Relaxed structures from a DFT study of an adlayer of acac on Si-terminated CoSi2(111)

They can include metastable forms and reference structures, such as a clean host or a free molecule. Learned potentials proposed many of the starting structures, and made any amorphous part.

A slab (C25Co36H35O10Si72), relaxed in rev-vdW-DF2 with the first 54 atoms held:
178
Lattice="11.3475 0 0 -5.6737 9.8272 0 0 0 30" pbc="T T F"
Si 0 2.184 6
Si 3.783 2.184 6
Si 7.565 2.184 6
Si -1.891 5.46 6
Si 1.891 5.46 6
Si 5.674 5.46 6
Si -3.782 8.735 6
Si 0 8.735 6
Si 3.783 8.735 6
Co 1.891 1.092 6.772
Co 5.674 1.092 6.772
Co 9.456 1.092 6.772
Co 0 4.368 6.772
Co 3.783 4.368 6.772
Co 7.565 4.368 6.772
Co -1.891 7.643 6.772
Co 1.891 7.643 6.772
Co 5.674 7.643 6.772
Si 0 0 7.544
Si 3.783 0 7.544
Si 7.565 0 7.544
Si -1.891 3.276 7.544
Si 1.891 3.276 7.544
Si 5.674 3.276 7.544
Si -3.783 6.552 7.544
Si 0 6.552 7.544
Si 3.783 6.552 7.544
Si 1.891 1.092 9.088
Si 5.674 1.092 9.088
Si 9.456 1.092 9.088
Si 0 4.368 9.088
Si 3.783 4.368 9.088
Si 7.565 4.368 9.088
Si -1.891 7.643 9.088
Si 1.891 7.643 9.088
Si 5.674 7.643 9.088
Co 0 0 9.861
Co 3.783 0 9.861
Co 7.565 0 9.861
Co -1.891 3.276 9.861
Co 1.891 3.276 9.861
Co 5.674 3.276 9.861
Co -3.783 6.552 9.861
Co 0 6.552 9.861
Co 3.783 6.552 9.861
Si 0 2.184 10.633
Si 3.783 2.184 10.633
Si 7.565 2.184 10.633
Si -1.891 5.46 10.633
Si 1.891 5.46 10.633
Si 5.674 5.46 10.633
Si -3.782 8.735 10.633
Si 0 8.735 10.633
Si 3.783 8.735 10.633
Si -0.001 0.001 12.121
Si 3.792 0 12.123
Si 7.577 0.003 12.132
Si -1.889 3.32 12.136
Si 1.916 3.323 12.147
Si 0.02 6.548 12.146
Si 7.555 6.551 12.149
Si 5.688 3.322 12.152
Si 3.803 6.541 12.155
Co 0.001 2.233 12.972
Co 3.809 2.219 12.959
Co 7.574 2.227 12.981
Co -1.891 5.489 13.035
Co 3.794 8.745 13.031
Co -3.796 8.765 13.003
Co 0.009 8.76 13.006
Co 1.921 5.47 13.081
Co 5.673 5.474 13.095
Si 1.904 1.135 13.435
Si 5.679 1.114 13.5
Si 9.46 1.115 13.471
Si 1.896 7.637 13.536
Si -1.903 7.657 13.505
Si 0.011 4.379 13.57
Si 7.564 4.37 13.611
Si 5.68 7.636 13.586
Si 3.805 4.337 13.675
Si -0.013 1.4 15.17
Si 7.56 1.439 15.186
Si 3.791 1.464 15.229
Si -0.028 7.904 15.21
Si -1.863 4.646 15.282
Si -3.786 7.939 15.251
Si 3.784 7.882 15.258
Si 1.941 4.622 15.365
Si 5.713 4.678 15.425
Co 1.894 0.302 15.459
Co 9.432 0.257 15.534
Co 5.662 0.266 15.603
Co -1.911 6.831 15.62
Co 0.028 3.529 15.676
Co 1.857 6.8 15.673
Co 7.618 3.555 15.755
Co 5.686 6.856 15.802
Co 3.843 3.577 15.883
Si 1.872 9.064 16.265
Si -1.92 9.051 16.417
Si 5.709 9.097 16.427
Si 1.892 2.376 16.603
Si 9.521 2.374 16.638
Si -0.035 5.707 16.559
Si 5.801 2.35 16.694
Si 7.658 5.742 16.691
Si 3.738 5.825 16.802
O -0.023 0.038 17.964
H 3.669 8.501 18.003
O -2.498 9.499 18.008
O -0.678 5.555 18.174
O 1.803 2.266 18.335
O 6.232 1.933 18.393
O 9.624 2.279 18.372
H 2.013 8.02 18.353
H 4.134 3.474 18.515
O 7.656 5.641 18.454
O 3.624 5.938 18.612
H 5.557 4.481 18.687
C 2.997 8.224 18.826
H -0.688 8.156 19.02
C 3.748 0.021 19.136
C 4.947 3.732 19.216
H 6.014 7.634 19.176
H 0.196 9.691 19.17
C 5.629 9.7 19.25
C -0.718 5.901 19.425
C 3.433 6.956 19.448
C 2.194 1.963 19.546
C 5.778 2.55 19.477
C -0.689 9.131 19.517
H 2.881 9.055 19.52
C 9.887 1.915 19.599
H 1.361 5.501 19.658
C -3.253 5.826 19.671
H -3.96 8.598 19.722
C 6.294 8.498 19.8
C 3.143 0.998 19.916
C 10.633 0.811 20.027
H 4.528 4.171 20.121
C -1.935 6.056 20.09
C 0.569 6.068 20.158
H 0.872 7.125 20.182
H 0.711 3.301 20.282
H 8.306 3.087 20.397
H 6.069 5.951 20.422
C 9.341 2.826 20.645
C 1.655 2.857 20.613
H -0.599 9.007 20.604
H -1.43 3.761 20.664
O 7.563 0.381 20.841
C 6.008 2.194 20.798
H 2.379 3.667 20.816
C 7.068 5.656 20.753
C 3.55 6.974 20.831
H 6.015 8.317 20.844
H 3.497 1.082 20.945
H 7.004 4.591 21.035
H 10.668 0.662 21.106
H 0.487 5.738 21.204
H -1.839 6.251 21.16
H 3.38 7.985 21.211
C 6.802 1.173 21.422
H 5.457 2.83 21.497
H 1.504 2.314 21.556
H 9.379 2.367 21.64
H 7.347 6.219 21.654
O 3.807 4.79 21.83
C 3.772 6.032 21.9
C 6.691 1.114 22.942
H 7.311 0.295 23.326
H 5.645 0.968 23.256
C 3.954 6.686 23.267
H 4.861 7.312 23.276
H 7.023 2.065 23.391
H 3.109 7.351 23.502
H 4.042 5.911 24.038

A slab (C25Co36H35O10Si72), relaxed in rev-vdW-DF2 with the first 54 atoms held:
178
Lattice="11.3475 0 0 -5.6737 9.8272 0 0 0 30" pbc="T T F"
Si 0 2.184 6
Si 3.783 2.184 6
Si 7.565 2.184 6
Si -1.891 5.46 6
Si 1.891 5.46 6
Si 5.674 5.46 6
Si -3.782 8.735 6
Si 0 8.735 6
Si 3.783 8.735 6
Co 1.891 1.092 6.772
Co 5.674 1.092 6.772
Co 9.456 1.092 6.772
Co 0 4.368 6.772
Co 3.783 4.368 6.772
Co 7.565 4.368 6.772
Co -1.891 7.643 6.772
Co 1.891 7.643 6.772
Co 5.674 7.643 6.772
Si 0 0 7.544
Si 3.783 0 7.544
Si 7.565 0 7.544
Si -1.891 3.276 7.544
Si 1.891 3.276 7.544
Si 5.674 3.276 7.544
Si -3.783 6.552 7.544
Si 0 6.552 7.544
Si 3.783 6.552 7.544
Si 1.891 1.092 9.088
Si 5.674 1.092 9.088
Si 9.456 1.092 9.088
Si 0 4.368 9.088
Si 3.783 4.368 9.088
Si 7.565 4.368 9.088
Si -1.891 7.643 9.088
Si 1.891 7.643 9.088
Si 5.674 7.643 9.088
Co 0 0 9.861
Co 3.783 0 9.861
Co 7.565 0 9.861
Co -1.891 3.276 9.861
Co 1.891 3.276 9.861
Co 5.674 3.276 9.861
Co -3.783 6.552 9.861
Co 0 6.552 9.861
Co 3.783 6.552 9.861
Si 0 2.184 10.633
Si 3.783 2.184 10.633
Si 7.565 2.184 10.633
Si -1.891 5.46 10.633
Si 1.891 5.46 10.633
Si 5.674 5.46 10.633
Si -3.782 8.735 10.633
Si 0 8.735 10.633
Si 3.783 8.735 10.633
Si -1.882 3.306 12.132
Si 1.902 3.301 12.126
Si 5.704 3.305 12.131
Si -1.873 9.815 12.128
Si 1.916 9.814 12.139
Si 5.667 9.813 12.135
Si -3.768 6.576 12.151
Si 0.015 6.582 12.153
Si 3.8 6.583 12.162
Co -0.001 2.217 12.997
Co 3.806 2.226 12.97
Co 7.589 2.223 12.994
Co -1.884 5.5 13.018
Co 1.9 5.491 13.001
Co 5.698 5.492 13.013
Co -3.787 8.75 13.028
Co 0.024 8.752 13.047
Co 3.787 8.743 13.088
Si 1.904 1.111 13.434
Si 5.697 1.109 13.466
Si 9.456 1.101 13.516
Si 0.004 4.383 13.524
Si 3.801 4.392 13.512
Si 7.578 4.38 13.573
Si 1.897 7.631 13.644
Si 5.676 7.63 13.634
Si -1.884 7.662 13.581
Si -0.007 1.352 15.184
Si 3.809 1.356 15.158
Si 7.569 1.403 15.228
Si 1.929 4.688 15.241
Si -1.867 4.675 15.255
Si 5.715 4.707 15.294
Si -3.779 7.896 15.319
Si 0.007 7.913 15.338
Si 3.773 7.906 15.37
Co 1.913 0.237 15.467
Co 5.692 0.244 15.527
Co 9.436 0.264 15.618
Co 0.031 3.517 15.62
Co 3.826 3.535 15.583
Co 7.604 3.564 15.713
Co -1.891 6.847 15.703
Co 1.886 6.822 15.842
Co 5.683 6.836 15.839
Si 1.923 2.431 16.337
Si 5.678 2.439 16.438
Si -0.007 5.663 16.543
Si 5.731 9.112 16.531
Si 9.509 2.413 16.613
Si -1.89 9.099 16.638
Si 3.77 5.595 16.697
Si 7.652 5.716 16.726
Si 1.856 9.118 16.688
O 2.379 1.827 17.863
O 5.851 1.792 18.019
O -0.734 5.439 18.121
O -5.557 9.767 18.118
H 3.539 7.777 18.164
O 9.515 2.299 18.341
H 5.228 7.349 18.422
O -1.846 9.304 18.399
O 3.624 5.247 18.493
O 7.608 5.712 18.54
O 1.84 9.314 18.481
H 0.539 3.236 18.921
C 4.253 7.457 18.936
C 2.268 2.038 19.137
H 6.051 4.207 19.139
H 1.04 7.208 19.11
C 6.105 2.112 19.251
H 2.044 4.076 19.312
C -0.687 6.006 19.288
C 0.143 0.09 19.412
C 3.868 6.135 19.448
C 1.441 3.189 19.55
C 3.77 0.09 19.573
C 9.854 2.044 19.583
H 4.526 3.455 19.621
H -3.998 8.432 19.62
C 7.415 0.013 19.679
C -3.187 5.925 19.708
H 4.296 8.22 19.703
C 5.614 3.401 19.75
H 1.339 5.621 19.799
C 0.627 6.45 19.8
C 3.054 1.224 19.95
C 6.811 1.218 20.037
C -1.847 6.146 20.034
C 10.72 1.058 20.055
H 8.367 3.432 20.223
C -4.731 8.959 20.243
H -0.361 8.64 20.335
C 9.288 2.983 20.605
H 1.198 3.193 20.616
H 6.187 5.981 20.614
H 2.386 8 20.637
H 5.961 8.21 20.706
C -1.227 9.193 20.698
H 5.847 3.542 20.81
H -1.346 3.796 20.813
C 3.827 5.976 20.831
H 0.557 6.851 20.817
C 2.311 9.067 20.843
C 7.238 5.902 20.899
H 3.094 1.488 21.006
H -0.483 1.087 21.139
H 6.885 1.476 21.094
H -1.687 6.415 21.078
H -1.931 8.469 21.139
H 3.319 9.44 21.085
H -4.212 9.484 21.054
H 4.079 6.916 21.327
H 4.754 0.065 21.486
H 7.371 4.962 21.46
H 9.083 2.465 21.553
O 3.276 3.754 21.591
H -3.852 6.716 21.592
H 1.682 9.216 21.733
C 3.56 4.94 21.803
C 3.678 5.419 23.251
H 3.033 6.292 23.438
H 4.713 5.733 23.467
H 3.401 4.604 23.929

A slab (C25Co36H35O10Si72), relaxed in rev-vdW-DF2 with the first 54 atoms held:
178
Lattice="11.3475 0 0 -5.6737 9.8272 0 0 0 30" pbc="T T F"
Si 0 2.184 6
Si 3.783 2.184 6
Si 7.565 2.184 6
Si -1.891 5.46 6
Si 1.891 5.46 6
Si 5.674 5.46 6
Si -3.782 8.735 6
Si 0 8.735 6
Si 3.783 8.735 6
Co 1.891 1.092 6.772
Co 5.674 1.092 6.772
Co 9.456 1.092 6.772
Co 0 4.368 6.772
Co 3.783 4.368 6.772
Co 7.565 4.368 6.772
Co -1.891 7.643 6.772
Co 1.891 7.643 6.772
Co 5.674 7.643 6.772
Si 0 0 7.544
Si 3.783 0 7.544
Si 7.565 0 7.544
Si -1.891 3.276 7.544
Si 1.891 3.276 7.544
Si 5.674 3.276 7.544
Si -3.783 6.552 7.544
Si 0 6.552 7.544
Si 3.783 6.552 7.544
Si 1.891 1.092 9.088
Si 5.674 1.092 9.088
Si 9.456 1.092 9.088
Si 0 4.368 9.088
Si 3.783 4.368 9.088
Si 7.565 4.368 9.088
Si -1.891 7.643 9.088
Si 1.891 7.643 9.088
Si 5.674 7.643 9.088
Co 0 0 9.861
Co 3.783 0 9.861
Co 7.565 0 9.861
Co -1.891 3.276 9.861
Co 1.891 3.276 9.861
Co 5.674 3.276 9.861
Co -3.783 6.552 9.861
Co 0 6.552 9.861
Co 3.783 6.552 9.861
Si 0 2.184 10.633
Si 3.783 2.184 10.633
Si 7.565 2.184 10.633
Si -1.891 5.46 10.633
Si 1.891 5.46 10.633
Si 5.674 5.46 10.633
Si -3.782 8.735 10.633
Si 0 8.735 10.633
Si 3.783 8.735 10.633
Si 0.002 0.003 12.121
Si 3.795 0.002 12.124
Si 7.58 0.005 12.132
Si -1.886 3.322 12.136
Si 1.919 3.325 12.147
Si 0.023 6.551 12.147
Si 7.557 6.553 12.149
Si 5.691 3.324 12.152
Si 3.806 6.544 12.156
Co 0.004 2.236 12.972
Co 3.812 2.222 12.958
Co 7.578 2.23 12.98
Co -1.888 5.492 13.035
Co 3.798 8.748 13.032
Co -3.792 8.768 13.004
Co 0.013 8.763 13.005
Co 1.925 5.473 13.081
Co 5.677 5.476 13.093
Si 1.907 1.137 13.436
Si 5.683 1.117 13.5
Si 9.463 1.118 13.472
Si 1.9 7.64 13.536
Si -1.899 7.66 13.505
Si 0.015 4.381 13.57
Si 7.568 4.373 13.611
Si 5.683 7.638 13.587
Si 3.809 4.339 13.676
Si -0.008 1.406 15.171
Si 7.565 1.446 15.186
Si 3.797 1.471 15.229
Si -0.022 7.911 15.21
Si -1.856 4.652 15.282
Si -3.781 7.944 15.252
Si 3.79 7.889 15.259
Si 1.948 4.628 15.366
Si 5.718 4.686 15.425
Co 1.9 0.308 15.461
Co 9.437 0.264 15.536
Co 5.668 0.274 15.604
Co -1.905 6.836 15.618
Co 0.035 3.535 15.678
Co 1.862 6.807 15.675
Co 7.624 3.563 15.755
Co 5.691 6.864 15.806
Co 3.849 3.584 15.885
Si 1.877 9.071 16.267
Si -1.913 9.056 16.414
Si 5.715 9.105 16.43
Si 1.899 2.382 16.605
Si 9.527 2.383 16.638
Si -0.028 5.714 16.558
Si 5.808 2.36 16.693
Si 7.666 5.75 16.692
Si 3.743 5.832 16.804
O -0.017 0.054 17.964
H 3.684 8.508 18.002
O -2.483 9.498 18.009
O -0.662 5.567 18.176
O 1.823 2.27 18.336
O 6.252 1.952 18.391
O 9.63 2.299 18.372
H 2.028 8.034 18.358
H 4.157 3.495 18.52
O 7.671 5.658 18.456
O 3.629 5.947 18.614
H 5.581 4.503 18.681
C 3.014 8.235 18.828
H -0.641 8.177 18.994
C 3.776 0.029 19.128
C 4.974 3.756 19.215
H 6.031 7.659 19.183
H 0.227 9.72 19.152
C 5.642 9.724 19.251
C -0.703 5.922 19.425
C 3.448 6.967 19.45
C 2.223 1.97 19.545
C 5.805 2.574 19.476
C -0.65 9.149 19.497
H 2.904 9.068 19.521
C 9.904 1.942 19.599
H 1.376 5.515 19.659
C -3.238 5.854 19.67
H -3.945 8.627 19.726
C 6.309 8.525 19.805
C 3.177 1.008 19.91
C 10.651 0.84 20.027
H 4.559 4.197 20.122
C -1.919 6.089 20.087
C 0.584 6.079 20.162
H 0.89 7.136 20.198
H 0.742 3.305 20.291
H 8.333 3.126 20.402
H 6.085 5.976 20.424
C 1.69 2.867 20.613
C 9.368 2.859 20.646
H -0.555 9.018 20.584
H -1.396 3.79 20.66
O 7.598 0.41 20.835
C 6.037 2.218 20.796
H 2.413 3.68 20.807
C 7.086 5.687 20.755
C 3.572 6.986 20.833
H 6.031 8.346 20.849
H 3.541 1.098 20.935
H 7.026 4.623 21.044
H 10.693 0.696 21.107
H 0.498 5.74 21.205
H -1.824 6.29 21.156
H 3.408 7.999 21.213
C 6.829 1.192 21.417
H 5.486 2.852 21.496
H 1.553 2.326 21.561
H 9.408 2.402 21.642
H 7.364 6.257 21.652
O 3.827 4.803 21.831
C 3.794 6.045 21.901
C 6.694 1.109 22.934
H 5.654 0.882 23.22
H 7.358 0.326 23.321
C 3.975 6.697 23.269
H 4.847 7.371 23.266
H 6.945 2.073 23.404
H 3.099 7.315 23.524
H 4.114 5.922 24.032

A slab (C30Co36H42O12Si72), relaxed in rev-vdW-DF2 with the first 54 atoms held:
192
Lattice="11.3475 0 0 -5.6737 9.8272 0 0 0 30" pbc="T T F"
Si 0 2.184 6
Si 3.783 2.184 6
Si 7.565 2.184 6
Si -1.891 5.46 6
Si 1.891 5.46 6
Si 5.674 5.46 6
Si -3.782 8.735 6
Si 0 8.735 6
Si 3.783 8.735 6
Co 1.891 1.092 6.772
Co 5.674 1.092 6.772
Co 9.456 1.092 6.772
Co 0 4.368 6.772
Co 3.783 4.368 6.772
Co 7.565 4.368 6.772
Co -1.891 7.643 6.772
Co 1.891 7.643 6.772
Co 5.674 7.643 6.772
Si 0 0 7.544
Si 3.783 0 7.544
Si 7.565 0 7.544
Si -1.891 3.276 7.544
Si 1.891 3.276 7.544
Si 5.674 3.276 7.544
Si -3.783 6.552 7.544
Si 0 6.552 7.544
Si 3.783 6.552 7.544
Si 1.891 1.092 9.088
Si 5.674 1.092 9.088
Si 9.456 1.092 9.088
Si 0 4.368 9.088
Si 3.783 4.368 9.088
Si 7.565 4.368 9.088
Si -1.891 7.643 9.088
Si 1.891 7.643 9.088
Si 5.674 7.643 9.088
Co 0 0 9.861
Co 3.783 0 9.861
Co 7.565 0 9.861
Co -1.891 3.276 9.861
Co 1.891 3.276 9.861
Co 5.674 3.276 9.861
Co -3.783 6.552 9.861
Co 0 6.552 9.861
Co 3.783 6.552 9.861
Si 0 2.184 10.633
Si 3.783 2.184 10.633
Si 7.565 2.184 10.633
Si -1.891 5.46 10.633
Si 1.891 5.46 10.633
Si 5.674 5.46 10.633
Si -3.782 8.735 10.633
Si 0 8.735 10.633
Si 3.783 8.735 10.633
Si 1.901 3.263 12.123
Si 0.009 6.539 12.123
Si -1.882 9.814 12.123
Si 7.609 0.002 12.204
Si 9.374 3.207 12.18
Si 5.718 3.277 12.204
Si 7.483 6.483 12.18
Si 3.826 6.553 12.204
Si 5.592 9.759 12.18
Co -0.045 2.14 12.862
Co -1.936 5.416 12.862
Co -3.828 8.691 12.862
Co 3.755 2.15 12.998
Co 1.864 5.425 12.998
Co -0.027 8.701 12.998
Co 7.578 2.169 13.225
Co 5.687 5.444 13.225
Co 3.796 8.72 13.225
Si 1.829 1.045 13.407
Si -0.062 4.32 13.407
Si -1.953 7.596 13.407
Si 5.664 1.066 13.562
Si 3.773 4.341 13.562
Si 1.882 7.617 13.562
Si 9.545 1.125 13.835
Si 7.654 4.4 13.835
Si 5.763 7.676 13.835
Si 0.368 2.427 15.151
Si -1.523 5.703 15.151
Si -3.414 8.979 15.151
Si 4.341 2.44 15.271
Si 2.45 5.715 15.271
Si 0.559 8.991 15.271
Co 2.379 1.411 15.488
Co 0.488 4.686 15.488
Co -1.404 7.962 15.488
Si 8.118 2.483 15.561
Si 6.227 5.759 15.561
Si 4.335 9.034 15.561
Co 6.222 1.333 15.751
Co 4.331 4.608 15.751
Co 2.44 7.884 15.75
Co 9.992 1.38 16.142
Co 8.101 4.656 16.142
Co 6.209 7.932 16.142
Si 4.233 0.242 16.349
Si 2.341 3.518 16.349
Si 0.45 6.794 16.349
Si 8.01 0.163 16.795
Si 0.734 0.449 16.81
Si 6.119 3.439 16.795
Si -1.158 3.725 16.81
Si 4.227 6.715 16.795
Si -3.049 7 16.81
O 3.465 0.23 17.887
O 1.574 3.505 17.887
O -0.318 6.781 17.887
H 8.212 2.34 18.429
H 6.321 5.616 18.429
H 4.429 8.892 18.429
O 5.99 3.053 18.549
O 4.098 6.329 18.549
O 2.207 9.604 18.549
O 0.866 0.82 18.574
O -1.025 4.096 18.574
O -2.916 7.372 18.574
H 9.822 1.666 18.697
H 7.931 4.942 18.696
H 6.039 8.217 18.696
H 3.774 2.691 18.773
H 1.883 5.967 18.773
H -0.009 9.243 18.774
C 3.793 0.262 19.145
C 1.902 3.538 19.145
C 0.01 6.813 19.145
C 8.839 1.842 19.178
C 6.948 5.118 19.177
C 5.057 8.393 19.177
H 5.691 1.099 19.283
H 3.799 4.375 19.282
H 1.908 7.651 19.282
C 5.211 0.126 19.472
C 3.32 3.402 19.472
C 1.428 6.677 19.472
C 8.248 0.552 19.574
C 6.357 3.828 19.574
C 4.466 7.103 19.574
C 1.432 0.732 19.761
C -0.459 4.008 19.761
C -2.35 7.284 19.761
H 8.935 2.5 20.034
H 7.045 5.776 20.033
H 5.154 9.051 20.034
C 2.764 0.473 20.055
C 0.873 3.748 20.055
C -1.018 7.024 20.055
H 3.508 3.099 20.503
H 1.617 6.374 20.502
H -0.275 9.65 20.503
H -0.449 1.281 20.697
H -2.34 4.557 20.697
H -4.232 7.833 20.697
C 8.243 0.269 20.925
C 6.352 3.546 20.925
C 4.461 6.821 20.924
C 0.549 0.934 20.973
C -1.342 4.21 20.973
C -3.233 7.486 20.973
H 3.052 0.531 21.102
H 1.161 3.806 21.102
H -0.73 7.082 21.102
H 8.774 1.051 21.477
H -1.435 3.268 21.541
H 6.883 4.328 21.477
H -3.326 6.544 21.541
H 4.992 7.603 21.477
H -5.217 9.819 21.541
H 1.016 1.658 21.655
O 4.875 1.795 21.659
H -0.875 4.933 21.655
O 2.983 5.071 21.659
H -2.766 8.209 21.655
O 1.091 8.346 21.659
C 5.832 2.55 21.847
C 3.941 5.825 21.847
C 2.049 9.101 21.847
H 7.601 2.602 23.137
H 5.709 5.885 23.138
H 3.816 9.161 23.139
C 6.504 2.564 23.218
C 4.612 5.839 23.218
C 2.719 9.115 23.218
H 8.07 0.179 23.779
H 6.193 1.675 23.78
H 6.188 3.459 23.776
H 4.307 4.947 23.777
H 4.289 6.73 23.779
H 2.414 8.222 23.777

A slab (C30Co36H42O12Si72), relaxed in rev-vdW-DF2 with the first 54 atoms held:
192
Lattice="11.3475 0 0 -5.6737 9.8272 0 0 0 30" pbc="T T F"
Si 0 2.184 6
Si 3.783 2.184 6
Si 7.565 2.184 6
Si -1.891 5.46 6
Si 1.891 5.46 6
Si 5.674 5.46 6
Si -3.782 8.735 6
Si 0 8.735 6
Si 3.783 8.735 6
Co 1.891 1.092 6.772
Co 5.674 1.092 6.772
Co 9.456 1.092 6.772
Co 0 4.368 6.772
Co 3.783 4.368 6.772
Co 7.565 4.368 6.772
Co -1.891 7.643 6.772
Co 1.891 7.643 6.772
Co 5.674 7.643 6.772
Si 0 0 7.544
Si 3.783 0 7.544
Si 7.565 0 7.544
Si -1.891 3.276 7.544
Si 1.891 3.276 7.544
Si 5.674 3.276 7.544
Si -3.783 6.552 7.544
Si 0 6.552 7.544
Si 3.783 6.552 7.544
Si 1.891 1.092 9.088
Si 5.674 1.092 9.088
Si 9.456 1.092 9.088
Si 0 4.368 9.088
Si 3.783 4.368 9.088
Si 7.565 4.368 9.088
Si -1.891 7.643 9.088
Si 1.891 7.643 9.088
Si 5.674 7.643 9.088
Co 0 0 9.861
Co 3.783 0 9.861
Co 7.565 0 9.861
Co -1.891 3.276 9.861
Co 1.891 3.276 9.861
Co 5.674 3.276 9.861
Co -3.783 6.552 9.861
Co 0 6.552 9.861
Co 3.783 6.552 9.861
Si 0 2.184 10.633
Si 3.783 2.184 10.633
Si 7.565 2.184 10.633
Si -1.891 5.46 10.633
Si 1.891 5.46 10.633
Si 5.674 5.46 10.633
Si -3.782 8.735 10.633
Si 0 8.735 10.633
Si 3.783 8.735 10.633
Si 1.899 3.264 12.123
Si 0.008 6.539 12.123
Si -1.884 9.815 12.123
Si 7.607 0.002 12.204
Si 9.373 3.208 12.18
Si 5.716 3.278 12.204
Si 7.481 6.484 12.18
Si 3.825 6.554 12.204
Si 5.59 9.759 12.18
Co -0.047 2.14 12.862
Co -1.938 5.416 12.862
Co -3.829 8.692 12.862
Co 3.753 2.15 12.998
Co 1.862 5.426 12.998
Co -0.029 8.702 12.998
Co 7.576 2.169 13.224
Co 5.685 5.445 13.224
Co 3.793 8.721 13.224
Si 1.827 1.045 13.407
Si -0.064 4.321 13.407
Si -1.955 7.597 13.407
Si 5.662 1.066 13.562
Si 3.771 4.342 13.562
Si 1.879 7.618 13.562
Si 9.543 1.125 13.835
Si 7.652 4.401 13.834
Si 5.761 7.677 13.835
Si 0.364 2.428 15.152
Si -1.527 5.704 15.152
Si -3.418 8.98 15.152
Si 4.337 2.44 15.271
Si 2.446 5.716 15.271
Si 0.554 8.992 15.271
Co 2.375 1.411 15.489
Co 0.483 4.687 15.489
Co -1.408 7.963 15.489
Si 8.113 2.484 15.56
Si 6.222 5.76 15.56
Si 4.331 9.035 15.56
Co 6.218 1.333 15.752
Co 4.327 4.609 15.751
Co 2.436 7.885 15.752
Co 9.987 1.381 16.141
Co 8.096 4.657 16.141
Co 6.204 7.933 16.141
Si 4.228 0.243 16.35
Si 2.337 3.519 16.35
Si 0.446 6.795 16.35
Si 8.005 0.164 16.795
Si 0.728 0.45 16.81
Si 6.114 3.44 16.795
Si -1.163 3.725 16.809
Si 4.223 6.716 16.795
Si -3.054 7.001 16.81
O 3.459 0.231 17.888
O 1.567 3.507 17.888
O -0.324 6.782 17.888
H 8.206 2.34 18.422
H 6.314 5.616 18.422
H 4.423 8.892 18.423
O 5.983 3.055 18.549
O 4.092 6.331 18.549
O 2.201 9.606 18.549
O 0.859 0.822 18.573
O -1.032 4.098 18.573
O -2.923 7.373 18.573
H 9.815 1.671 18.703
H 7.924 4.947 18.703
H 6.032 8.222 18.703
H 3.767 2.693 18.776
H 1.876 5.969 18.776
H -0.016 9.245 18.775
C 3.786 0.264 19.146
C 1.894 3.539 19.146
C 0.003 6.815 19.146
C 8.829 1.846 19.176
C 6.938 5.122 19.177
C 5.047 8.398 19.177
H 5.683 1.101 19.285
H 3.791 4.377 19.286
H 1.9 7.653 19.286
C 5.203 0.128 19.474
C 3.312 3.404 19.475
C 1.42 6.68 19.475
C 8.239 0.556 19.574
C 6.347 3.831 19.574
C 4.456 7.107 19.574
C 1.425 0.734 19.761
C -0.467 4.01 19.761
C -2.358 7.286 19.761
H 8.918 2.507 20.031
H 7.027 5.783 20.031
H 5.136 9.058 20.031
C 2.756 0.474 20.055
C 0.865 3.75 20.055
C -1.026 7.026 20.055
H 3.499 3.1 20.506
H 1.608 6.376 20.505
H -0.283 9.651 20.505
H -0.458 1.284 20.696
H -2.349 4.56 20.696
H -4.24 7.836 20.696
C 8.232 0.276 20.925
C 6.341 3.551 20.925
C 4.45 6.827 20.925
C 0.54 0.936 20.972
C -1.351 4.212 20.972
C -3.242 7.488 20.972
H 3.044 0.533 21.103
H 1.152 3.809 21.102
H -0.739 7.085 21.102
H 8.761 1.06 21.477
H -1.446 3.269 21.538
H 6.87 4.335 21.477
H -3.337 6.545 21.539
H 4.979 7.611 21.477
H -5.227 9.821 21.539
H 1.007 1.658 21.655
O 4.869 1.797 21.66
H -0.884 4.934 21.655
O 2.977 5.073 21.66
H -2.776 8.21 21.655
O 1.085 8.349 21.661
C 5.823 2.555 21.848
C 3.931 5.831 21.848
C 2.04 9.107 21.849
H 7.589 2.619 23.142
H 5.698 5.892 23.142
H 3.807 9.168 23.141
C 6.492 2.574 23.22
C 4.6 5.85 23.22
C 2.71 9.126 23.22
H 8.064 0.194 23.777
H 6.186 1.684 23.782
H 6.169 3.468 23.777
H 4.292 4.961 23.783
H 4.28 6.745 23.777
H 2.402 8.238 23.783
